Relaxed structures: amorphous Nb50Ta34Zr16 oxide

A learned potential made each cell by melting and quenching, and DFT then relaxed it at 0 K.

A cell of the glass, with its volume free (Nb14O70Ta10Zr5), relaxed in r2SCAN+rVV10:
99
Lattice="11.2667 0 0 0 11.2667 0 0 0 11.2667" pbc="T T T"
O 9.088 8.934 0.047
O 6.601 3.783 0.078
O 9.813 6.049 0.059
O 1.934 7.07 0.306
O 9.022 0.995 0.49
O 7.39 6.811 0.673
O 6.75 10.795 0.775
O 2.859 0.917 0.909
O 4.131 2.941 1.18
Ta 9.123 7.454 1.259
O 11.067 7.629 1.397
O 5.138 5.357 1.517
Nb 1.022 11.113 1.575
O 1.685 9.421 1.725
Nb 6.019 3.502 1.877
Zr 8.502 11.117 2.023
O 5.936 1.688 2.195
Ta 1.642 7.411 2.232
O 10.619 10.93 2.227
O 8.541 9.001 2.403
O 7.787 4.011 2.472
Nb 3.93 1.371 2.555
O 2.742 5.935 2.599
O 5.935 7.924 2.721
O 8.703 6.572 3.08
O 2.117 0.413 3.211
O 3.203 8.28 3.207
O 8.806 1.272 3.432
Zr 4.524 6.482 3.359
O 4.583 11.04 3.459
O 0.383 6.822 3.644
O 5.659 4.484 3.731
Nb 7.309 8.471 3.831
O 3.839 2.544 3.904
O 7.366 10.474 3.884
Ta 7.649 5.067 4.037
Nb 2.747 9.974 4.091
O 6.507 1.541 4.717
O 6.765 6.66 4.743
O 1.065 9.54 4.703
O 9.548 4.792 4.777
O 9.268 8.274 4.891
Nb 10.29 6.741 4.951
Nb 8.387 0.719 5.155
O 4.09 6.883 5.235
O 5.894 9.058 5.169
Nb 5.55 11.142 5.34
O 9.912 10.857 5.402
Zr 5.243 3.028 5.571
O 7.288 3.995 5.6
O 3.646 10.13 5.628
O 3.859 4.375 6.142
O 4.584 1.183 6.239
O 0.102 7.512 6.22
Nb 10.929 9.501 6.223
O 9.032 2.092 6.308
Ta 5.307 7.672 6.447
O 7.123 11.074 6.397
Ta 9.141 3.956 6.642
O 9.016 6.029 6.774
O 7.129 7.928 7.12
O 5.684 5.954 7.287
O 10.845 3.943 7.374
O 0.789 10.422 7.384
O 9.62 9.073 7.499
O 5.524 3.241 7.714
O 4.402 8.646 7.736
Nb 3.818 4.666 7.995
Ta 7.55 6.311 7.987
O 2.277 3.695 8.137
O 8.031 4.135 8.19
O 3.306 6.356 8.628
O 0.245 1.603 8.738
Nb 0.497 3.541 9.077
Ta 1.136 11.112 9.211
O 8.284 7.342 9.342
O 7.615 10.252 9.347
O 7.689 1.778 9.376
Ta 6.427 3.214 9.379
Nb 9.173 9.131 9.357
O 10.307 10.737 9.396
O 2.721 0.903 9.451
O 6.468 5.329 9.49
O 0.642 5.422 9.511
Zr 3.584 8.273 9.497
O 10.959 8.121 9.627
O 2.028 9.491 9.675
O 4.374 3.82 9.845
Zr 9.615 1.384 9.986
O 4.829 9.933 10.108
O 5.331 1.575 10.163
O 10.23 3.286 10.151
Nb 6.211 11.062 10.342
O 1.75 3.142 10.642
Ta 3.356 2.26 10.707
Ta 0.196 6.76 10.709
O 4.807 7.35 10.835
O 0.578 0.293 11.077
Nb 5.948 6 11.211

A cell of the glass, with its volume free (Nb16O73Ta10Zr4), relaxed in r2SCAN+rVV10:
103
Lattice="11.3308 0 0 0 11.3308 0 0 0 11.3308" pbc="T T T"
O 4.653 2.217 0.393
O 5.397 6.697 0.379
O 1.968 1.615 0.473
O 9.939 9.051 0.557
O 5.879 0.021 0.844
O 6.717 3.973 0.845
O 2.207 7.633 0.775
O 10.763 2.356 0.933
Ta 6.621 2.133 1.076
Zr 2.835 3.335 1.058
Nb 1.991 11.192 1.521
O 1.413 4.688 1.729
O 8.306 1.8 1.909
O 7.246 6.462 1.852
O 3.729 6.12 1.97
O 11.269 7.14 2.166
O 1.18 9.625 2.247
Ta 1.676 6.414 2.26
Nb 10.744 8.995 2.298
O 3.624 11.016 2.252
Nb 10.089 1.406 2.413
Nb 5.49 6.956 2.381
O 5.206 8.768 2.408
O 10.017 10.923 2.364
Nb 5.649 10.724 2.631
O 0.892 1.025 2.695
O 5.955 1.382 2.874
O 3.03 2.724 2.916
O 7.301 10.18 3.331
O 5.643 3.579 3.995
O 10.149 8.816 3.994
O 10.106 2.262 4.083
O 2.044 6.545 4.077
O 5.347 6.384 4.198
Zr 1.851 1.95 4.361
O 2.302 11.286 4.504
O 7.945 7.458 4.649
O 4.988 11.1 4.557
Zr 5.65 1.793 4.892
O 1.065 3.789 4.949
Zr 8.401 9.441 4.901
O 7.791 4.783 5.184
O 3.224 8.605 5.202
Ta 5.868 4.875 5.31
O 9.531 11.13 5.353
O 7.615 1.738 5.48
Ta 3.405 10.374 5.641
O 10.375 5.875 5.694
Nb 9.453 1.579 5.793
O 3.592 1.961 5.769
O 3.879 4.967 5.808
Nb 2.978 6.635 5.774
O 0.404 1.285 5.932
Ta 8.557 6.343 6.004
O 7.051 10.018 6.26
Ta 0.265 4.554 6.412
O 5.624 3.28 6.609
O 10.126 3.41 6.746
O 1.546 6.144 6.786
O 6.502 6.125 6.833
O 8.921 8.189 6.886
O 2.088 10.664 7.029
O 4.126 7.281 7.162
O 4.669 10.643 7.174
Ta 0.548 0.273 7.545
Nb 3.88 3.048 7.452
O 1.938 3.543 7.492
O 9.841 0.944 7.693
Nb 6.29 10.261 7.915
O 7.197 0.596 8.129
O 8.823 5.97 8.054
Ta 5.464 6.774 8.397
O 6.589 8.32 8.412
O 8.091 3.179 8.465
O 3.893 4.7 8.467
O 0.046 4.885 8.525
O 11.27 10.124 8.566
Nb 8.793 7.954 8.831
O 4.095 1.802 8.865
O 1.154 1.278 8.96
Nb 9.5 4.377 8.986
Ta 8.505 1.46 9.165
Nb 1.988 4.716 9.226
O 8.635 9.809 9.347
O 6.196 5.5 9.649
O 10.45 8.003 9.558
O 10.235 2.71 9.662
O 1.97 6.465 9.71
O 4.306 7.638 9.699
O 5.559 10.672 9.73
Nb 10.419 9.936 10.267
O 9.815 0.51 10.372
Nb 4.517 0.605 10.513
O 1.32 3.477 10.494
O 7.966 7.278 10.483
O 8.883 4.889 10.629
Ta 0.272 1.688 10.683
O 7.298 1.653 10.672
O 3.398 4.806 10.957
Nb 3.479 6.705 11.096
O 3.176 10.891 11.069
O 0.527 11.028 11.247
Nb 7.179 5.789 11.303

A cell of the glass, with its volume free (Nb14O70Ta10Zr5), relaxed in r2SCAN+rVV10:
99
Lattice="11.0347 0 0 0 11.0347 0 0 0 11.0347" pbc="T T T"
O 8.482 10.361 0.036
O 6.719 3.7 0.332
O 10.212 8.625 0.327
O 5.116 5.78 0.443
Nb 1.653 2.728 0.562
Ta 1.098 8.013 0.765
O 6.2 0.456 0.944
O 10.941 3.865 1.146
O 2.876 4.205 1.112
O 2.831 7.188 1.132
O 9.947 0.849 1.392
O 8.172 8.42 1.667
Ta 9.618 9.991 1.731
Nb 3.762 5.716 1.837
O 0.655 9.734 1.826
Nb 6.987 4.04 2.103
O 7.38 5.856 2.067
O 1.226 1.991 2.221
O 8.708 3.245 2.288
O 0.639 7.315 2.526
Ta 6.72 7.616 2.712
Ta 6.316 0.33 2.807
Nb 10.443 2.614 2.76
O 5.819 9.3 2.755
O 5.175 4.24 2.885
O 5.037 6.82 2.93
O 8.192 10.837 3.023
O 4.376 0.318 3.219
O 6.401 2.179 3.429
O 2.588 5.381 3.517
O 9.991 9.29 3.577
Ta 0.935 8.731 3.742
O 2.849 8.865 3.662
O 0.24 3.905 3.868
O 9.928 1.619 4.213
O 7.332 4.46 4.372
O 7.562 7.463 4.42
Ta 4.271 9.901 4.416
O 0.831 10.576 4.669
Ta 5.535 3.506 4.779
Nb 1.885 4.228 4.758
O 6.142 10.54 4.814
Zr 9.69 10.835 4.936
O 3.698 3.481 4.987
O 0.735 7.739 5.277
O 1.59 2.151 5.56
Ta 7.522 5.902 5.62
O 5.091 8.51 5.713
O 3.28 10.754 5.744
O 5.735 5.182 6.04
O 8.009 0.275 6.086
O 3.406 6.38 6.098
Nb 1.54 0.495 6.249
O 5.86 2.232 6.171
O 1.211 5.124 6.241
Zr 7.055 9.301 6.208
O 9.177 9.133 6.261
O 8.993 5.301 6.529
O 10.704 0.212 6.75
O 6.897 7.251 6.913
Nb 4.841 6.972 7.004
Zr 1.69 7.349 7.019
O 8.227 2.607 7.234
Nb 6.998 1.201 7.373
O 1.409 9.516 7.412
O 10.814 3.209 7.569
Nb 10.346 9.381 7.836
O 2.715 3.165 7.925
O 3.547 8.265 7.909
O 6.507 10.208 7.852
O 10.985 7.665 8.012
Nb 9.142 4.017 8.056
O 2.567 0.567 8.19
Nb 1.257 4.35 8.213
O 2.029 6.011 8.491
O 5.418 1.259 8.688
O 5.138 6.263 8.726
O 10.439 5.344 8.811
O 7.454 4.768 8.86
O 8.801 8.627 8.898
Ta 2.874 9.751 8.916
Nb 3.755 2.005 9.03
O 7.844 0.955 9.195
O 10.467 10.615 9.249
O 4.722 3.664 9.413
O 4.394 10.236 9.826
Nb 5.882 4.941 9.916
O 9.413 3.271 9.955
O 1.135 4.038 10.087
Zr 6.465 10.622 10.127
Zr 9.676 1.068 10.318
O 1.839 9.079 10.285
O 0.58 1.619 10.535
O 6.628 8.6 10.5
Nb 8.432 8.089 10.614
Ta 10.34 4.982 10.71
O 3.226 1.822 10.768
O 8.813 6.195 10.841
O 0.474 6.442 11.005

A cell of the glass, with its volume free (Nb14O70Ta10Zr5), relaxed in r2SCAN+rVV10:
99
Lattice="10.958 0 0 0 10.958 0 0 0 10.958" pbc="T T T"
O 5.583 9.461 0.254
Zr 10.007 10.615 0.312
O 7.701 3.508 0.387
Nb 3.833 9.922 0.398
O 3.178 5.497 0.676
Nb 4.733 2.407 1.125
O 0.909 10.903 1.111
O 5.755 7.131 1.184
O 3.562 0.771 1.292
Zr 10.693 6.383 1.412
Ta 1.669 1.521 1.735
O 0.785 4.606 1.69
O 2.928 9.086 1.771
O 3.176 3.159 2.023
O 9.314 4.743 2.034
O 8.992 10.408 1.967
Ta 7.607 3.774 2.219
O 0.001 2.272 2.259
O 10.594 8.225 2.283
O 6.091 2.496 2.388
O 1.693 6.747 2.399
Nb 2.597 5.096 2.477
O 6.682 5.267 2.668
O 7.993 7.998 2.916
Ta 6.385 7.202 3.009
Zr 1.601 8.635 3.217
Ta 10.619 3.869 3.303
Ta 9.492 9.425 3.543
O 2.056 1.152 3.603
O 8.692 2.91 3.596
O 10.619 5.827 3.746
O 3.892 5.91 3.685
O 5.365 8.702 3.668
O 0.271 10.047 3.843
O 1.594 4.092 3.977
O 2.951 9.685 4.385
O 8.832 0.073 4.608
O 4.722 0.533 4.948
O 6.309 6.473 4.893
O 5.025 3.859 4.955
O 1.272 7.562 5.018
O 10.611 2.85 5.061
O 9.526 8.21 5.055
Nb 2.431 0.384 5.267
Ta 8.852 1.772 5.289
Nb 4.83 9.509 5.298
O 8.815 5.437 5.413
Nb 10.681 6.708 5.498
Nb 4.403 5.877 5.576
O 7.059 2.103 5.716
O 3.03 2.123 5.918
Ta 5.092 2.306 5.866
Zr 1.441 3.635 6.083
O 4.2 7.729 6.093
O 0.841 0.265 6.242
O 3.001 5.02 6.325
O 6.377 9.699 6.259
O 0.353 5.187 6.456
Nb 7.523 5.989 6.507
O 3.459 10.236 6.752
O 9.457 1.46 7.054
O 5.72 5.292 7.103
O 7.708 7.717 7.059
O 10.324 7.242 7.592
O 4.987 2.784 7.654
Ta 10.634 0.106 7.806
O 0.992 2.531 7.759
O 9.143 9.922 7.908
O 8.412 5.181 8.03
Ta 7.227 9.293 8.05
Zr 3.259 9 8.332
O 0.945 9.51 8.267
O 6.84 0.245 8.419
O 2.064 7.271 8.462
O 5.322 8.772 8.513
Nb 5.184 4.382 8.915
O 6.977 3.269 9
Nb 0.196 7.899 9.043
O 3.333 4.223 9.057
O 4.484 6.269 9.171
O 10.879 0.834 9.51
Ta 0.588 2.997 9.517
O 1.054 4.808 9.507
Nb 7.058 1.516 9.732
O 9.733 3.348 9.735
O 7.391 8.327 9.698
O 3.133 10.457 9.681
Nb 8.386 4.788 9.854
O 6.607 5.696 9.93
Nb 2.61 5.956 9.897
Nb 5.68 7.569 10.292
O 10.131 8.92 10.292
O 3.661 8.051 10.385
O 8.497 0.864 10.622
O 9.398 6.082 10.689
O 0.976 6.975 10.713
O 5.579 1.168 10.789
O 1.66 2.384 10.94
O 5.031 3.72 10.859

A cell of the glass, with its volume free (Nb15O70Ta9Zr5), relaxed in r2SCAN+rVV10:
99
Lattice="11.049 0 0 0 11.049 0 0 0 11.049" pbc="T T T"
O 8.846 9.934 0.03
Nb 9.566 3.3 0.052
Zr 6.901 9.945 0.171
O 4.462 10.046 0.271
O 7.632 6.011 0.423
Nb 1.003 0.624 0.465
O 10.642 1.78 0.605
O 6.751 0.767 0.652
Ta 4.438 8.18 0.778
O 0.404 6.627 0.864
O 7.957 3.478 0.976
O 0.428 9.864 0.971
O 4.518 1.44 1.433
O 4.194 6.426 1.488
Ta 6.282 2.372 1.676
O 10.76 4.134 1.735
O 5.722 4.265 1.863
O 5.961 8.958 1.895
O 2.87 8.623 1.951
O 3.106 3.351 2.191
Nb 7.45 5.42 2.181
O 1.847 0.479 2.323
Nb 0.17 5.733 2.422
Nb 3.776 4.968 2.716
Nb 1.403 9.33 2.739
O 7.823 1.823 2.8
O 9.232 6.095 2.82
O 6.497 6.755 2.942
Ta 3.439 1.524 3.079
O 1.976 5.615 3.1
O 8.627 8.665 3.125
O 0.171 7.941 3.239
O 5.514 2.096 3.54
Nb 6.762 8.653 3.623
O 4.098 10.951 3.732
O 6.798 10.497 3.782
O 7.372 4.385 3.896
O 4.669 4.824 4.302
Ta 7.173 1.207 4.428
Nb 9.551 7.587 4.419
O 2.035 9.674 4.404
O 3.003 2.366 4.688
O 8.884 0.364 5.015
O 10.58 5.9 4.993
O 5.362 8.602 5.026
O 7.782 7.619 5.206
Nb 6.367 4.49 5.458
Zr 3.854 10.106 5.48
O 10.102 8.838 5.664
O 7.478 2.566 5.78
O 5.709 0.544 5.928
O 5.967 6.188 6.107
O 1.755 4.238 6.29
O 3.056 0.632 6.548
Nb 0.064 4.826 6.497
Nb 9.496 10.495 6.542
O 8.056 4.733 6.612
Zr 3.215 2.723 6.7
O 5.163 3.507 6.656
O 0.185 0.088 6.811
Ta 6.393 7.928 6.827
O 7.482 9.707 6.833
O 10.187 3.246 6.89
O 2.405 9.329 7.013
O 5.006 9.533 7.32
O 8.446 0.821 7.529
Nb 6.541 0.244 7.615
Nb 8.338 3.144 7.574
O 2.704 6.945 7.86
Nb 1.707 0.244 7.954
O 11.026 5.864 8.027
O 7.688 7.326 8.037
O 1.709 2.037 8.069
O 6.748 2.136 8.251
O 5.135 7.306 8.259
O 3.567 4.144 8.388
Nb 3.544 8.691 8.359
O 9.672 9.636 8.359
O 4.407 1.739 8.525
O 7.151 4.413 8.848
Ta 5.408 3.457 8.945
Ta 3.37 5.851 9.215
O 3.12 10.423 9.163
O 9.139 2.702 9.409
O 6.144 10.704 9.393
Zr 6.903 6.41 9.652
O 0.874 8.208 9.655
O 0.528 10.959 9.686
O 5.118 5.3 9.949
Ta 0.117 6.453 9.919
Ta 10.317 9.32 10.028
O 1.842 5.437 10.143
O 9.554 7.51 10.108
O 3.495 7.718 10.186
Zr 4.429 0.812 10.431
O 10.061 4.917 10.392
O 6.088 8.036 10.649
O 5.503 2.708 10.654
O 2.492 1.406 10.816

A cell of the glass, with its volume free (Nb14O68Ta10Zr4), relaxed in r2SCAN+rVV10:
96
Lattice="10.9274 0 0 0 10.9274 0 0 0 10.9274" pbc="T T T"
O 7.038 0.906 0.2
O 2.516 1.161 0.232
O 4.68 3.213 0.343
Zr 0.751 5.007 0.405
Nb 6.123 6.804 0.43
O 4.763 10.573 0.471
O 10.688 9.752 0.753
Nb 8.026 2.255 0.864
O 9.692 5.19 0.881
O 1.654 6.507 1.278
O 6.189 8.504 1.442
Nb 3.349 0.028 1.585
O 9.337 1.128 1.62
O 2.457 9.364 1.576
O 0.786 3.483 1.652
O 5.284 5.61 1.741
O 7.609 6.523 1.796
Ta 4.905 3.833 2.126
O 6.969 3.141 2.3
Ta 10.578 10.788 2.426
O 1.282 0.74 2.531
O 3.909 1.792 2.53
O 3.209 4.312 2.74
Zr 1.764 7.774 2.705
Zr 1.949 2.783 3.014
Nb 7.286 7.807 3.094
O 8.808 9.303 3.226
O 4.144 10.47 3.448
O 0.376 9.222 3.454
O 6.815 1.015 3.793
O 9.005 3.154 3.944
O 0.38 6.752 3.896
O 3.285 7.919 3.936
O 5.281 3.242 4.03
O 5.791 7.234 4.047
O 9.809 0.606 4.063
O 6.537 9.485 4.111
Nb 7.205 2.914 4.444
Nb 4.548 1.291 4.53
O 8.545 7.069 4.465
O 0.746 3.091 4.55
Nb 10.16 7.986 4.592
Nb 4.726 8.817 4.665
Ta 7.981 10.666 4.692
O 2.977 1.909 4.966
Ta 10.201 2.288 5.27
O 7.309 4.488 5.58
O 8.229 1.607 5.733
O 9.5 9.664 5.695
O 4.507 10.659 5.839
O 5.866 1.984 6.051
O 0.087 7.988 6.389
O 4.456 8.328 6.434
O 7.191 10.418 6.405
O 10.823 0.894 6.573
O 9.921 3.467 6.693
O 1.802 9.954 6.675
Nb 7.592 5.502 7.136
O 0.969 5.568 7.063
O 6.677 7.125 7.122
Ta 10.787 9.98 7.088
Ta 6.995 1.137 7.431
Nb 3.462 10.039 7.442
O 9.257 6.434 7.459
O 3.564 5.815 7.562
O 1.2 3.1 7.958
O 5.977 5.005 8.128
Ta 0.061 6.841 8.115
O 8.632 1.626 8.207
Zr 4.954 7.064 8.231
Ta 2.203 4.808 8.345
O 3.142 0.691 8.465
Ta 10.099 2.881 8.53
O 8.334 4.226 8.458
O 9.509 10.153 8.502
O 3.69 3.364 8.64
O 3.556 8.704 8.66
O 0.513 8.757 8.671
O 6.169 10.693 8.722
O 6.133 2.316 8.77
O 10.519 4.694 9.365
O 1.516 6.248 9.429
O 0.306 1.45 9.454
Nb 2.118 1.966 9.492
Nb 5.335 3.783 9.518
O 9.965 7.225 9.942
O 5.698 8.264 9.917
O 4.87 5.876 10.126
O 7.503 6.51 10.059
Nb 9.929 9.09 10.079
O 2.024 3.83 10.225
Nb 8.672 5.037 10.293
Ta 6.327 9.996 10.437
O 9.235 2.887 10.456
O 8.148 9.377 10.619
O 7.08 4.039 10.832
